Relaxed point defects in Ag2InBS4 (I-4)

Each is one defect in a periodic cell, named by the atoms that it adds and removes. Nearby atoms may have rearranged, and its site needn't be the most stable one. Unless it was free, the lattice is the bulk crystal's, which may come from another functional.

S in place of one B atom (Ag12B5In6S25, charge +1), loosely relaxed in r2SCAN:
48
Lattice="-8.4901 2.83 -5.0508 -2.83 8.4901 5.0508 2.83 8.4901 -5.0508" pbc="T T T"
B -2.836 11.334 -7.526
Ag -5.706 14.175 -7.474
Ag -5.562 8.606 -7.449
S -7.265 6.852 -6.56
S -7.336 12.456 -6.43
S -3.856 10.176 -6.348
In -5.723 11.182 -5.104
In -5.819 5.599 -4.99
Ag -2.941 14.065 -5.014
Ag -2.748 8.26 -4.933
S -6.933 15.427 -3.722
S -4.571 7.268 -3.609
S -6.828 9.579 -3.599
S -1.047 9.63 -3.614
S -6.877 3.957 -3.481
S 1.262 7.369 -3.505
S -4.573 12.891 -3.524
Ag -8.797 11.084 -2.661
Ag -2.769 5.655 -2.589
B -5.683 8.449 -2.538
B 0.056 8.498 -2.511
Ag -2.749 11.164 -2.461
S -5.811 14.082 -2.335
S -1.256 13.023 -1.562
S -1.073 1.847 -1.464
S -4.495 4.013 -1.454
S -1.134 7.37 -1.486
S -4.534 9.616 -1.481
S -4.042 15.722 -1.495
S -6.832 7.356 -1.414
S -10.313 9.575 -1.414
S -7.219 12.6 -1.432
In -2.813 8.503 -0.068
In -8.459 8.624 -0.066
Ag -0.072 11.404 -0.11
Ag -0.029 0.095 -0.024
In -2.831 2.853 -0.03
Ag -0.049 5.637 -0.039
In -2.721 14.314 -0.01
Ag -5.644 11.299 0.087
S -3.913 6.751 1.299
S -3.887 12.557 1.347
S -1.704 10.205 1.382
S -1.68 4.476 1.461
S -7.378 10.184 1.502
Ag -5.24 8.663 2.41
B -2.862 5.615 2.456
B -2.78 11.409 2.457

S in place of one In atom (Ag12B6In5S25, charge +1), loosely relaxed in r2SCAN:
48
Lattice="-8.4901 2.83 -5.0508 -2.83 8.4901 5.0508 2.83 8.4901 -5.0508" pbc="T T T"
Ag -5.623 8.472 -7.629
S -4.029 10.199 -6.72
S -7.321 12.473 -6.728
S -7.358 6.889 -6.477
Ag -2.91 8.578 -5.332
In -5.654 16.924 -5.065
In -5.709 5.762 -4.991
Ag -2.966 13.899 -4.972
Ag -8.315 8.744 -4.93
S -5.767 11.256 -4.375
S -1.168 9.569 -3.79
S -6.791 3.998 -3.65
S 1.154 7.332 -3.677
S -6.829 15.207 -3.668
S -4.459 7.407 -3.586
S -4.663 12.754 -3.39
S -6.745 9.78 -3.219
B 0.005 8.544 -2.652
B -5.654 2.747 -2.646
Ag -8.528 5.672 -2.574
B -0.016 14.099 -2.562
Ag -2.843 5.693 -2.467
Ag -2.664 11.161 -2.493
B -5.782 14.105 -2.486
B -5.54 8.467 -2.406
Ag -8.755 11.471 -2.287
S -1.158 1.715 -1.517
S -4.542 3.921 -1.51
S -1.089 7.394 -1.481
S -1.173 12.97 -1.496
S -4.511 15.222 -1.546
S -6.773 7.302 -1.448
S -10.202 9.549 -1.44
S -6.915 13.048 -1.367
S -4.4 9.592 -1.338
Ag 0.036 11.176 -0.187
In -2.827 2.836 -0.061
Ag -5.564 11.396 -0.049
In -2.825 14.16 -0.042
In -2.722 8.439 0.067
S -7.311 10.182 1.303
S -1.667 4.539 1.383
S -3.983 6.742 1.405
S -1.692 10.271 1.426
S -3.969 12.552 1.484
Ag -5.683 8.49 2.397
B -2.84 11.386 2.531
Ag -2.814 8.538 4.979

Ag in place of one S atom (Ag13B6In6S23, charge +1), loosely relaxed in r2SCAN:
48
Lattice="-8.4901 2.83 -5.0508 -2.83 8.4901 5.0508 2.83 8.4901 -5.0508" pbc="T T T"
Ag -5.793 8.509 -7.555
B -2.865 11.223 -7.63
Ag -5.909 14.164 -7.47
S -3.991 10.069 -6.591
S -7.363 6.78 -6.473
S -7.267 12.313 -6.398
Ag -8.439 2.841 -5.026
In -5.777 5.637 -4.964
Ag -8.44 8.563 -5.017
Ag -2.796 8.597 -4.983
In -5.262 11.455 -4.911
S -6.693 9.701 -3.67
S -4.542 7.339 -3.632
S 1.121 7.335 -3.635
S -1.049 9.631 -3.576
S -6.923 15.334 -3.65
S -6.848 3.974 -3.503
Ag -4.235 13.459 -3.369
Ag -8.537 11.197 -2.728
B -5.695 8.511 -2.571
Ag -2.875 11.153 -2.625
B -0.109 14.138 -2.588
Ag -2.91 5.678 -2.48
B 0.033 8.448 -2.472
B -6.031 14.5 -2.272
S -1.313 12.994 -1.563
S -4.523 15.323 -1.555
S -1.128 1.664 -1.463
S -4.462 3.804 -1.511
S -1.191 7.335 -1.459
S -6.885 7.351 -1.531
S -10.278 9.601 -1.496
S -6.905 13.093 -1.468
S -4.551 9.627 -1.442
Ag -5.362 5.749 -0.399
Ag -0.063 11.269 -0.192
In -8.556 8.502 -0.098
In -2.775 2.786 -0.01
In -2.833 8.511 -0.021
Ag -5.644 11.422 -0.041
In -2.852 14.134 0.048
S -7.411 10.178 1.292
S -1.763 4.561 1.389
S -4.064 6.841 1.411
S -1.693 10.184 1.434
S -3.987 12.477 1.488
Ag -5.641 8.703 2.34
B -2.831 11.307 2.527

Ag in place of one S atom (Ag13B6In6S23, charge -1), loosely relaxed in r2SCAN:
48
Lattice="-8.4901 2.83 -5.0508 -2.83 8.4901 5.0508 2.83 8.4901 -5.0508" pbc="T T T"
Ag -5.888 8.422 -7.705
Ag -5.931 14.05 -7.282
S -3.897 9.912 -6.822
S -7.378 6.754 -6.445
S -7.237 12.158 -6.26
Ag -8.317 14.17 -5.206
Ag -8.406 2.883 -5.023
In -5.664 5.582 -5.04
In -5.178 11.019 -4.964
Ag -2.858 8.714 -4.804
S -4.622 7.347 -3.593
S 1.12 7.367 -3.645
S -6.834 15.45 -3.58
S -6.796 3.992 -3.482
S -6.836 9.585 -3.546
Ag -4.469 13.156 -3.53
S -0.98 9.737 -3.425
Ag -3.16 10.891 -2.898
B -5.636 2.701 -2.634
Ag -8.416 11.422 -2.649
Ag -2.937 17.044 -2.551
Ag -2.997 5.651 -2.512
B -5.795 8.407 -2.477
B -0.04 14.14 -2.509
B 0.054 8.438 -2.431
B -5.656 14.514 -2.389
S -1.146 1.658 -1.513
S -4.467 3.792 -1.458
S -1.225 7.306 -1.492
S -10.175 9.652 -1.493
S -1.219 12.982 -1.521
S -6.74 13.209 -1.509
S -6.91 7.229 -1.417
S -4.628 9.512 -1.333
S -4.553 15.559 -1.237
Ag -5.387 5.676 -0.201
Ag -5.508 11.551 -0.145
In -2.838 14.184 -0.073
In -2.74 2.797 0.013
Ag -0.016 5.69 0.005
In -8.515 8.529 -0.023
In -2.801 8.489 0.021
S -7.261 10.267 1.222
S -1.672 10.242 1.389
S -1.697 4.513 1.479
S -3.983 6.829 1.477
S -3.936 12.545 1.483
B -2.827 11.33 2.51

Ag in place of one In atom (Ag13B6In5S24, charge -2), relaxed in r2SCAN:
48
Lattice="-8.4901 2.83 -5.0508 -2.83 8.4901 5.0508 2.83 8.4901 -5.0508" pbc="T T T"
Ag -5.655 8.559 -7.552
Ag -5.674 13.995 -7.492
S -3.994 10.232 -6.61
S -7.349 6.819 -6.507
S -7.385 12.416 -6.519
In -5.658 5.686 -5.078
Ag -2.972 8.598 -5.088
Ag -5.624 11.354 -5.058
Ag -8.456 14.104 -5.064
Ag 2.811 8.499 -5.035
Ag -8.456 8.562 -5.002
In -0.028 11.336 -5.029
Ag -2.845 14.081 -4.987
S -6.732 3.958 -3.664
S -4.54 7.31 -3.582
S 1.079 7.364 -3.618
S -6.73 9.606 -3.585
S -1.209 9.657 -3.638
S -6.777 15.313 -3.597
S -4.535 13.011 -3.538
B -5.635 2.749 -2.584
Ag -8.366 11.261 -2.587
Ag -2.944 11.293 -2.579
Ag -2.836 5.644 -2.507
B -5.74 8.43 -2.523
B -0.041 8.559 -2.54
B 0.005 14.137 -2.516
B -5.599 14.17 -2.53
Ag -2.85 16.944 -2.52
S -1.176 1.72 -1.454
S -4.492 3.938 -1.482
S -1.182 7.361 -1.477
S -1.151 13.006 -1.454
S -6.816 13.064 -1.471
S -6.84 7.253 -1.436
S -4.544 9.546 -1.411
S -10.16 9.621 -1.445
S -4.545 15.341 -1.377
Ag -5.62 11.385 -0.067
In -8.478 8.463 -0.017
In -2.818 8.493 0.009
In -2.821 14.175 -0.045
S -7.285 10.154 1.366
S -3.925 12.48 1.427
S -1.692 4.505 1.462
S -3.943 6.805 1.457
S -1.683 10.151 1.488
B -2.824 11.322 2.521

Ag in place of one In atom (Ag13B6In5S24, charge -1, atomic moments summing to 0.8 μB), relaxed in r2SCAN:
48
Lattice="-8.4901 2.83 -5.0508 -2.83 8.4901 5.0508 2.83 8.4901 -5.0508" pbc="T T T"
Ag -5.607 8.533 -7.561
Ag -5.73 14.011 -7.504
S -4.024 10.262 -6.604
S -7.337 6.83 -6.52
S -7.373 12.373 -6.499
In -5.66 5.702 -5.068
Ag -2.946 8.627 -5.133
In -0.022 11.322 -5.052
Ag -8.43 14.111 -5.095
Ag -8.469 8.541 -5.009
Ag 2.818 8.494 -5.039
Ag -5.63 11.348 -4.97
Ag -2.856 14.089 -5.02
S -6.748 3.983 -3.659
S -4.525 7.344 -3.595
S 1.099 7.349 -3.607
S -6.769 9.617 -3.565
S -1.19 9.645 -3.628
S -6.765 15.299 -3.6
S -4.517 13.021 -3.528
B -5.651 2.769 -2.596
Ag -8.414 11.273 -2.556
Ag -2.915 11.295 -2.583
Ag -2.847 5.649 -2.509
B -5.716 8.451 -2.522
B -0.036 8.526 -2.537
B -0.001 14.12 -2.527
B -5.61 14.169 -2.502
Ag -2.833 16.957 -2.529
S -1.16 1.715 -1.458
S -4.507 3.94 -1.487
S -6.834 7.266 -1.46
S -1.185 7.347 -1.475
S -1.164 12.989 -1.463
S -6.819 13.06 -1.459
S -10.175 9.603 -1.445
S -4.53 9.569 -1.416
S -4.532 15.343 -1.381
Ag -5.631 11.374 -0.051
In -8.472 8.467 -0.026
In -2.813 8.491 0.012
In -2.821 14.165 -0.023
S -3.947 6.79 1.445
S -7.306 10.155 1.379
S -3.937 12.477 1.437
S -1.694 4.484 1.46
S -1.675 10.162 1.475
B -2.819 11.324 2.518

B in place of one S atom (Ag12B7In6S23, charge +1), loosely relaxed in r2SCAN:
48
Lattice="-8.4901 2.83 -5.0508 -2.83 8.4901 5.0508 2.83 8.4901 -5.0508" pbc="T T T"
Ag -5.633 8.399 -7.656
Ag -5.622 14.166 -7.428
S -3.945 10.102 -6.593
S -7.333 6.782 -6.507
S -7.293 12.456 -6.378
In -5.429 11.372 -5.062
Ag -8.458 2.836 -5.03
In -5.667 5.657 -5.04
Ag -8.47 8.492 -5.003
Ag -2.731 8.627 -4.948
Ag -3.16 13.598 -4.879
S -6.694 9.673 -3.654
S -6.699 15.23 -3.679
S -6.777 3.973 -3.583
S -4.479 7.338 -3.625
S 1.153 7.366 -3.552
S -1.099 9.742 -3.449
B -4.608 13.236 -3.352
Ag -3.14 11.652 -2.781
B -5.628 2.781 -2.576
B -5.597 8.509 -2.57
Ag -8.484 11.26 -2.623
B -0.079 14.11 -2.615
Ag -2.801 5.681 -2.515
B 0.035 8.504 -2.453
B -5.645 14.152 -2.421
S -4.42 9.71 -1.565
S -1.156 1.661 -1.471
S -4.483 3.93 -1.47
S -10.269 9.591 -1.5
S -1.289 12.985 -1.534
S -6.693 7.371 -1.387
S -1.138 7.364 -1.418
S -6.832 13.007 -1.448
S -4.504 15.343 -1.395
In -8.498 8.504 -0.1
In -2.784 2.786 -0.003
In -2.865 8.488 -0.032
Ag -5.624 11.315 -0.021
Ag -0.07 11.407 -0.002
In -2.845 14.207 0.066
S -4.075 6.687 1.29
S -7.343 10.146 1.379
S -1.716 10.134 1.448
S -1.696 4.483 1.459
S -3.957 12.461 1.458
Ag -5.625 8.477 2.478
B -2.831 11.296 2.522

B in place of one S atom (Ag12B7In6S23, charge +3), loosely relaxed in r2SCAN:
48
Lattice="-8.4901 2.83 -5.0508 -2.83 8.4901 5.0508 2.83 8.4901 -5.0508" pbc="T T T"
Ag -5.572 8.479 -7.694
B -2.841 11.328 -7.538
Ag -5.732 14.276 -7.463
S -7.244 6.79 -6.619
S -3.931 10.082 -6.547
S -7.283 12.422 -6.404
Ag 2.708 8.499 -5.073
In -5.498 11.301 -5.06
Ag -8.382 8.404 -5.021
In -0.026 11.315 -5.032
Ag -8.466 14.166 -5.044
Ag -2.768 8.57 -4.928
Ag -3.313 13.563 -4.664
In -6.18 5.905 -4.608
S -6.654 15.367 -3.716
S -4.5 7.338 -3.555
S -6.729 9.641 -3.593
S -6.947 3.896 -3.508
S 1.138 7.324 -3.528
S -1.094 9.678 -3.478
B -4.756 12.865 -3.189
Ag -8.699 11.023 -2.85
Ag -3.011 11.43 -2.737
B -0.13 14.104 -2.577
B -5.428 14.533 -2.615
B -5.628 8.5 -2.469
Ag -2.851 5.648 -2.408
B 0.019 8.457 -2.428
S -6.069 12.805 -2.033
S -1.162 1.744 -1.468
S -10.352 9.609 -1.468
S -4.45 9.673 -1.484
S -1.268 12.932 -1.509
S -4.375 15.496 -1.467
S -4.616 4.004 -1.351
S -1.134 7.312 -1.376
S -6.731 7.37 -1.326
In -8.484 8.658 -0.134
In -2.875 8.419 0.004
In -2.784 14.174 0.028
Ag -5.617 11.31 0.073
S -1.74 4.526 1.43
S -4.138 6.688 1.351
S -1.712 10.136 1.42
S -7.363 10.267 1.415
S -3.956 12.518 1.471
Ag -5.559 8.589 2.421
B -2.83 11.304 2.49

B in place of one S atom (Ag12B7In6S23, charge -1), loosely relaxed in r2SCAN:
48
Lattice="-8.4901 2.83 -5.0508 -2.83 8.4901 5.0508 2.83 8.4901 -5.0508" pbc="T T T"
Ag -5.609 8.487 -7.573
B -2.853 11.304 -7.565
Ag -5.618 14.148 -7.441
S -7.312 6.785 -6.528
S -4.077 10.258 -6.507
S -7.364 12.42 -6.515
Ag -8.482 2.843 -5.058
In -5.643 5.656 -5.055
Ag -2.899 8.612 -5.066
In -5.669 11.506 -4.851
Ag -2.99 13.748 -4.687
S -6.784 3.996 -3.601
S -4.506 7.312 -3.583
S 1.119 7.349 -3.623
S -6.786 9.538 -3.603
S -1.161 9.69 -3.6
S -6.74 15.257 -3.631
B -4.694 13.065 -3.511
Ag -3.038 11.621 -2.93
B -0.019 8.51 -2.564
Ag -2.793 5.617 -2.549
B -5.638 8.459 -2.518
Ag -8.411 11.281 -2.504
B -5.614 14.085 -2.533
Ag -2.817 16.864 -2.521
S -4.442 9.702 -1.559
S -1.161 1.697 -1.492
S -4.492 3.978 -1.47
S -1.179 7.368 -1.494
S -10.129 9.621 -1.456
S -1.13 13.048 -1.473
S -6.815 13.006 -1.433
S -4.57 15.315 -1.38
S -6.662 7.288 -1.291
Ag -0.013 5.664 -0.05
In -2.822 8.544 -0.052
In -2.82 14.186 -0.054
In -2.82 2.833 -0.016
In -8.46 8.453 -0.014
Ag -5.667 11.262 0.023
Ag 0.014 11.34 -0.04
S -3.907 6.791 1.366
S -3.913 12.457 1.398
S -1.652 4.481 1.468
S -7.376 10.137 1.478
S -1.664 10.149 1.451
B -2.793 5.668 2.5
B -2.807 11.306 2.492

B in place of one S atom (Ag12B7In6S23, charge -3), relaxed in r2SCAN:
48
Lattice="-8.4901 2.83 -5.0508 -2.83 8.4901 5.0508 2.83 8.4901 -5.0508" pbc="T T T"
Ag -5.731 11.097 -9.957
Ag -5.761 8.767 -7.858
B -2.826 11.298 -7.57
Ag -5.618 14.039 -7.41
S -7.352 6.85 -6.612
S -4.06 10.276 -6.499
S -7.306 12.409 -6.389
In -5.745 5.696 -5.1
Ag -2.898 8.658 -4.978
Ag -3.006 13.754 -4.805
In -5.493 11.567 -4.704
S 0.821 7.349 -3.709
S -6.728 9.46 -3.721
S -6.78 3.943 -3.644
S -4.53 7.256 -3.57
S -6.791 15.34 -3.614
S -1.139 9.79 -3.525
B -4.495 13.138 -3.334
Ag -2.991 11.418 -3.097
Ag -2.647 5.693 -2.668
B -5.531 14.254 -2.575
B -5.704 8.373 -2.509
B 0.048 8.52 -2.496
Ag -8.084 11.288 -2.543
Ag -2.684 16.809 -2.219
S -4.455 4.019 -1.527
S -9.921 9.805 -1.544
S -1.121 1.736 -1.387
S -6.784 7.242 -1.355
S -1.19 7.434 -1.417
S -4.602 9.559 -1.448
S -6.84 13.139 -1.444
S -4.544 15.348 -1.283
In -3.285 13.185 -1.113
S -0.803 13.51 -0.961
Ag -0.108 5.612 -0.053
Ag -0.081 11.298 -0.081
In -2.835 2.903 -0.001
In -8.462 8.481 0.01
In -2.899 8.517 0.02
Ag -5.805 11.32 -0.008
S -3.919 12.466 1.328
S -3.903 6.764 1.463
S -7.329 10.095 1.547
S -1.715 10.144 1.47
S -1.661 4.477 1.557
B -2.861 11.33 2.458
B -2.697 5.767 2.605

B in place of one S atom (Ag12B7In6S23, charge +2, atomic moments summing to 0.7 μB), loosely relaxed in r2SCAN:
48
Lattice="-8.4901 2.83 -5.0508 -2.83 8.4901 5.0508 2.83 8.4901 -5.0508" pbc="T T T"
Ag -5.569 8.487 -7.682
B -2.843 11.32 -7.526
Ag -5.744 14.228 -7.427
S -7.249 6.795 -6.609
S -3.939 10.091 -6.523
S -7.297 12.391 -6.364
Ag 2.703 8.492 -5.083
Ag -8.467 14.208 -5.054
Ag -8.41 8.419 -5.025
In -5.472 11.318 -4.998
In -0.031 11.312 -5.036
Ag -2.783 8.551 -4.908
Ag -3.331 13.687 -4.671
In -6.188 5.894 -4.608
S -6.655 15.377 -3.704
S -6.721 9.604 -3.598
S -6.955 3.89 -3.503
S -4.505 7.31 -3.544
S 1.142 7.32 -3.531
S -1.09 9.682 -3.477
B -4.823 12.891 -3.243
Ag -8.67 11.029 -2.841
Ag -3.03 11.484 -2.784
B -0.109 14.102 -2.591
B -5.392 14.491 -2.635
B -5.624 8.483 -2.461
Ag -2.844 5.603 -2.419
B 0.023 8.459 -2.432
S -6.114 12.809 -2.033
S -1.163 1.749 -1.469
S -10.333 9.607 -1.475
S -4.441 9.662 -1.49
S -1.27 12.947 -1.528
S -4.379 15.501 -1.452
S -1.147 7.308 -1.399
S -4.618 3.999 -1.344
S -6.739 7.36 -1.314
In -8.494 8.643 -0.112
In -2.855 8.437 0.002
In -2.797 14.2 0.002
Ag -5.606 11.288 0.074
S -4.09 6.69 1.324
S -1.721 4.496 1.442
S -1.693 10.143 1.427
S -7.372 10.271 1.411
S -3.935 12.517 1.448
Ag -5.549 8.584 2.41
B -2.825 11.307 2.491

B in place of one S atom (Ag12B7In6S23, charge -2, atomic moments summing to 0.6 μB), relaxed in r2SCAN:
48
Lattice="-8.4901 2.83 -5.0508 -2.83 8.4901 5.0508 2.83 8.4901 -5.0508" pbc="T T T"
Ag -5.725 11.123 -9.946
Ag -5.816 8.755 -7.918
B -2.819 11.293 -7.588
Ag -5.621 14.073 -7.439
S -7.332 6.852 -6.633
S -4.045 10.221 -6.557
S -7.295 12.409 -6.413
In -5.737 5.707 -5.108
Ag -2.842 8.678 -4.964
In -5.438 11.547 -4.854
Ag -2.972 13.692 -4.736
S 0.791 7.379 -3.754
S -6.678 9.525 -3.725
S -6.766 3.957 -3.649
S -4.51 7.267 -3.592
S -6.787 15.333 -3.635
S -1.163 9.836 -3.465
B -4.555 13.075 -3.271
Ag -3.159 11.328 -2.908
Ag -2.684 5.663 -2.646
Ag -8.12 11.295 -2.563
B -5.587 14.242 -2.556
B -5.675 8.392 -2.529
B 0.026 8.521 -2.51
Ag -2.733 16.891 -2.251
S -9.935 9.821 -1.551
S -4.478 3.994 -1.483
S -6.835 13.121 -1.459
S -1.122 1.753 -1.389
S -6.77 7.266 -1.362
S -1.187 7.408 -1.423
S -4.571 9.558 -1.439
S -4.559 15.348 -1.314
In -3.208 13.292 -1.044
S -0.749 13.47 -0.945
In -2.82 2.895 0.027
Ag -0.036 5.632 -0.045
In -8.468 8.496 -0.009
In -2.89 8.464 0.033
Ag -0.069 11.237 -0.034
Ag -5.782 11.328 -0.008
S -3.92 12.481 1.313
S -1.641 4.509 1.536
S -3.952 6.74 1.493
S -7.318 10.108 1.521
S -1.738 10.126 1.469
B -2.863 11.333 2.45
B -2.692 5.763 2.605

In in place of one S atom (Ag12B6In7S23, charge +1), loosely relaxed in r2SCAN:
48
Lattice="-8.4901 2.83 -5.0508 -2.83 8.4901 5.0508 2.83 8.4901 -5.0508" pbc="T T T"
Ag -5.706 8.148 -7.808
Ag -5.776 13.983 -7.493
S -4.043 9.967 -6.873
S -7.376 6.79 -6.457
S -7.436 12.359 -6.385
In -5.469 11.218 -5.26
In -5.665 5.668 -5.051
Ag 2.793 8.515 -4.999
In 0.055 11.276 -5.02
Ag -3.043 8.818 -4.932
S -6.738 9.65 -3.654
S -6.557 15.227 -3.72
S -6.778 3.986 -3.612
S -4.52 7.329 -3.587
S -1.091 9.6 -3.598
In -4.318 13.033 -3.562
S 1.167 7.315 -3.509
B -5.68 2.723 -2.654
Ag -8.468 11.241 -2.657
B -5.691 8.473 -2.58
B -0.029 8.436 -2.483
B -0.058 14.13 -2.524
Ag -2.91 17.054 -2.513
Ag -2.95 5.533 -2.422
B -5.582 14.468 -2.263
Ag -2.657 11.097 -2.244
S -1.161 1.675 -1.464
S -6.861 7.335 -1.524
S -1.249 7.295 -1.471
S -6.743 13.181 -1.49
S -4.564 3.768 -1.399
S -10.244 9.621 -1.445
S -4.542 9.61 -1.421
S -1.275 13.046 -1.431
S -4.533 15.581 -1.188
Ag -5.313 5.817 -0.348
In -8.46 8.572 -0.083
Ag -5.581 11.489 -0.115
In -2.827 8.49 0.027
Ag -0.04 11.402 0.031
Ag -0.04 5.703 0.064
In -2.885 14.243 0.095
S -7.28 10.239 1.291
S -1.736 4.492 1.501
S -4.026 6.829 1.489
S -1.681 10.157 1.49
S -3.954 12.478 1.484
B -2.833 11.306 2.549

In in place of one S atom (Ag12B6In7S23, charge +3), loosely relaxed in r2SCAN:
48
Lattice="-8.4901 2.83 -5.0508 -2.83 8.4901 5.0508 2.83 8.4901 -5.0508" pbc="T T T"
Ag -5.609 11.318 -10.039
Ag -5.748 8.421 -7.627
B -2.854 11.249 -7.617
Ag -5.779 14.198 -7.557
S -3.923 10.013 -6.588
S -7.357 6.807 -6.454
S -7.336 12.417 -6.471
In -5.613 11.14 -5.229
Ag -2.678 8.403 -5.105
Ag -8.462 8.522 -4.964
In 0.061 11.264 -5.021
In -5.8 5.664 -4.92
S -6.859 15.254 -3.719
S 1.135 7.317 -3.595
S -4.495 7.363 -3.636
S -1.082 9.554 -3.619
S -6.748 9.714 -3.57
In -3.842 13.09 -3.579
S -6.848 3.974 -3.48
B -5.628 8.518 -2.562
Ag -8.592 11.24 -2.577
B 0.01 8.424 -2.488
B -0.081 14.141 -2.549
Ag -2.874 5.665 -2.414
Ag -2.573 10.996 -2.199
B -6.095 14.52 -2.236
S -4.442 15.169 -1.719
S -4.482 3.818 -1.45
S -6.823 7.377 -1.514
S -1.331 13.04 -1.497
S -6.915 13.103 -1.45
S -1.11 1.673 -1.393
S -1.167 7.327 -1.411
S -10.272 9.582 -1.434
S -4.52 9.645 -1.408
Ag -5.174 5.886 -0.447
In -8.497 8.526 -0.07
Ag -0.175 11.268 -0.111
Ag -5.643 11.444 -0.054
In -2.808 8.5 0.037
In -2.908 14.138 0.138
S -7.383 10.214 1.326
S -1.773 4.54 1.445
S -4.052 6.865 1.493
S -1.709 10.177 1.505
S -4.018 12.455 1.531
Ag -5.623 8.775 2.397
B -2.841 11.318 2.582

In in place of one S atom (Ag12B6In7S23, charge -1), loosely relaxed in r2SCAN:
48
Lattice="-8.4901 2.83 -5.0508 -2.83 8.4901 5.0508 2.83 8.4901 -5.0508" pbc="T T T"
Ag -6.295 8.512 -7.219
Ag -6.106 14.371 -6.944
S -3.969 9.977 -6.787
S -7.366 12.228 -6.35
S -7.583 6.565 -6.244
In -5.173 11.375 -5.146
In -5.827 16.587 -5.095
In -5.674 5.555 -4.991
Ag -8.455 8.695 -5.01
Ag -2.686 8.86 -5.022
Ag -8.296 14.153 -4.941
In -4.871 13.905 -4.204
S -4.409 7.404 -3.861
S -6.577 9.74 -3.802
S 1.092 7.367 -3.634
S -6.833 3.984 -3.479
S -1.029 9.755 -3.52
S -7.229 15.528 -3.073
B -5.502 8.547 -2.778
B -5.678 2.671 -2.709
Ag -3.107 16.928 -2.68
Ag -2.996 5.608 -2.599
Ag -8.364 11.222 -2.604
B -0.029 8.469 -2.508
Ag -2.704 11.402 -2.379
B -5.929 14.43 -2.264
S -6.616 7.537 -1.682
S -1.268 7.298 -1.553
S -4.347 9.705 -1.633
S -4.44 3.718 -1.526
S -10.157 9.609 -1.497
S -6.785 12.983 -1.366
S -1.161 13.072 -1.437
S -4.583 15.382 -1.23
Ag -5.245 5.815 -0.606
In -2.675 2.777 -0.035
In -2.83 8.517 -0.038
Ag -5.575 11.192 -0.029
Ag -11.227 11.336 0.01
In -2.886 14.132 0.037
S -7.472 10.081 1.131
S -1.694 4.558 1.425
S -4.03 6.817 1.384
S -1.673 10.131 1.457
S -3.967 12.404 1.48
B -2.86 5.716 2.476
B -2.887 11.183 2.545
S -4.081 9.974 3.472

In in place of one S atom (Ag12B6In7S23, charge +2, atomic moments summing to 0.6 μB), loosely relaxed in r2SCAN:
48
Lattice="-8.4901 2.83 -5.0508 -2.83 8.4901 5.0508 2.83 8.4901 -5.0508" pbc="T T T"
Ag -5.673 11.348 -10.037
Ag -5.737 8.295 -7.738
B -2.85 11.225 -7.659
Ag -5.771 14.025 -7.535
S -4.016 9.993 -6.758
S -7.344 6.784 -6.468
S -7.421 12.384 -6.433
In -5.577 11.19 -5.244
In -5.705 5.664 -5.004
Ag -8.508 8.502 -5.002
Ag -2.903 8.667 -4.998
In 0.06 11.278 -5.015
S -6.657 15.257 -3.726
S -6.786 3.976 -3.576
S -4.5 7.334 -3.606
S 1.128 7.326 -3.566
S -1.105 9.595 -3.6
S -6.751 9.651 -3.639
In -4.093 13.071 -3.585
Ag -8.572 11.157 -2.684
B -5.665 8.487 -2.578
B -0.036 8.43 -2.49
B -0.048 14.13 -2.515
Ag -2.93 5.575 -2.393
Ag -2.618 11.084 -2.208
B -5.861 14.563 -2.218
S -6.845 7.341 -1.535
S -1.224 7.299 -1.451
S -6.794 13.139 -1.523
S -1.143 1.676 -1.434
S -4.55 3.795 -1.398
S -10.253 9.608 -1.412
S -4.539 9.628 -1.427
S -1.26 13.042 -1.422
S -4.491 15.455 -1.384
Ag -5.247 5.868 -0.377
In -8.437 8.582 -0.098
Ag -5.606 11.486 -0.092
In -2.825 8.49 0.021
Ag -0.07 11.338 0.005
In -2.888 14.169 0.119
S -7.3 10.236 1.321
S -1.735 4.504 1.496
S -4.011 6.839 1.501
S -1.693 10.155 1.492
S -3.981 12.462 1.514
Ag -5.676 8.625 2.475
B -2.83 11.3 2.561

In in place of one Ag atom (Ag11B6In7S24, charge +2), loosely relaxed in r2SCAN:
48
Lattice="-8.4901 2.83 -5.0508 -2.83 8.4901 5.0508 2.83 8.4901 -5.0508" pbc="T T T"
Ag -5.634 8.39 -7.553
B -2.842 11.256 -7.577
S -7.353 6.794 -6.48
S -4.022 10.165 -6.537
S -7.301 12.473 -6.542
In -5.588 5.739 -5.117
In -5.65 11.337 -5.054
Ag -2.867 8.505 -5.05
In -0.103 11.392 -5.001
Ag -8.483 14.12 -5.047
In -5.58 16.93 -4.99
S -6.781 4.012 -3.626
S -4.516 7.323 -3.568
S 1.133 7.29 -3.632
S -6.767 9.635 -3.626
S -1.135 9.638 -3.621
S -4.511 12.993 -3.602
S -6.775 15.269 -3.611
Ag -8.398 11.315 -2.578
Ag -2.817 5.657 -2.513
Ag -8.555 5.761 -2.498
B -5.662 8.486 -2.536
B 0.008 8.545 -2.54
Ag -2.877 11.287 -2.526
B -5.651 14.122 -2.533
B -0.078 14.159 -2.549
Ag -2.921 16.937 -2.529
S -4.551 3.973 -1.483
S -6.83 7.348 -1.482
S -1.12 7.372 -1.505
S -6.801 12.998 -1.457
S -1.152 12.985 -1.477
S -1.194 1.708 -1.423
S -10.142 9.612 -1.432
S -4.518 9.606 -1.436
S -4.534 15.261 -1.418
In -2.873 14.044 -0.07
Ag -5.654 5.696 0.018
Ag -0.001 5.712 -0.002
In -2.809 8.489 -0.042
In -11.316 11.317 -0.002
Ag -5.617 11.341 0.003
S -1.73 4.582 1.427
S -7.339 10.182 1.447
S -3.978 6.867 1.463
S -1.67 10.123 1.47
S -3.939 12.438 1.496
B -2.763 11.3 2.513
